Computed properties of BaScTi2O6 (P4/mmm)

BaScTi2O6 was modelled from BaLaTi2O6 (P4/mmm; itself a constructed crystal) by replacing La by Sc.

We optimised the atoms and lattice with plane-wave r2SCAN in VASP, keeping the symmetry. For comparison we relaxed it with the machine-learned potential MACE-MPA-0.

Computing times, on virtual CPUs of a shared Intel Xeon server
Method | k-points | One run
r2SCAN (VASP) | 8×8×4 | 5.8 min on 4 CPUs
TASK (VASP) | 8×8×4 | 40 min on 2 CPUs
rSCAN (VASP) | 8×8×4 | 13 min on 4 CPUs
MACE-MPA-0 | n/a | under 1 s on 1 CPU
One run is the wall time to compute the 10-atom cell from scratch, at fixed geometry with those k-points, plus any analysis of its bands, orbitals and charges, which differs between methods.

A machine-learned potential finds that this structure, once disturbed, distorts and gains at least 119 meV per atom. r2SCAN tends to overstate a metal's moments. r2SCAN often misses the gap of magnetic compounds like this one. The density of states is a broadened average over interpolated bands, and can be 20% or more from the value at the Fermi level itself. The spins were started parallel, and another order may lie lower.

The crystal is tetragonal (P4/mmm). Its primitive cell in POSCAR format:
BaScTi2O6
1.0
3.9211 0 0
0 3.9211 0
0 0 7.7458
O Ti Ba Sc
6 2 1 1
Direct
0.5 0.5 0
0.5 0.5 0.5
0 0.5 0.2775
0 0.5 0.7225
0.5 0 0.2775
0.5 0 0.7225
0.5 0.5 0.2609
0.5 0.5 0.7391
0 0 0
0 0 0.5

Property | r2SCAN | MACE-MPA-0
Formation energy (eV/atom) | −3.252 | −3.052
Spin moment per atom (μB) | 0.05 | n/a
Volume per atom (Å³) | 11.91 | 12.24
Bulk modulus (GPa) | n/a | 177
Density of states at E_F (states/eV per atom) | 0.36 | n/a

It has no band gap in r2SCAN, and the states at the Fermi level are mainly Ti d and Sc d. The hybrid HSE06 in the program VASP has no result, as it failed a test of convergence.

At 0 K, MACE-MPA-0 finds it unstable, with imaginary vibration at the zone centre (down to 247i cm⁻¹).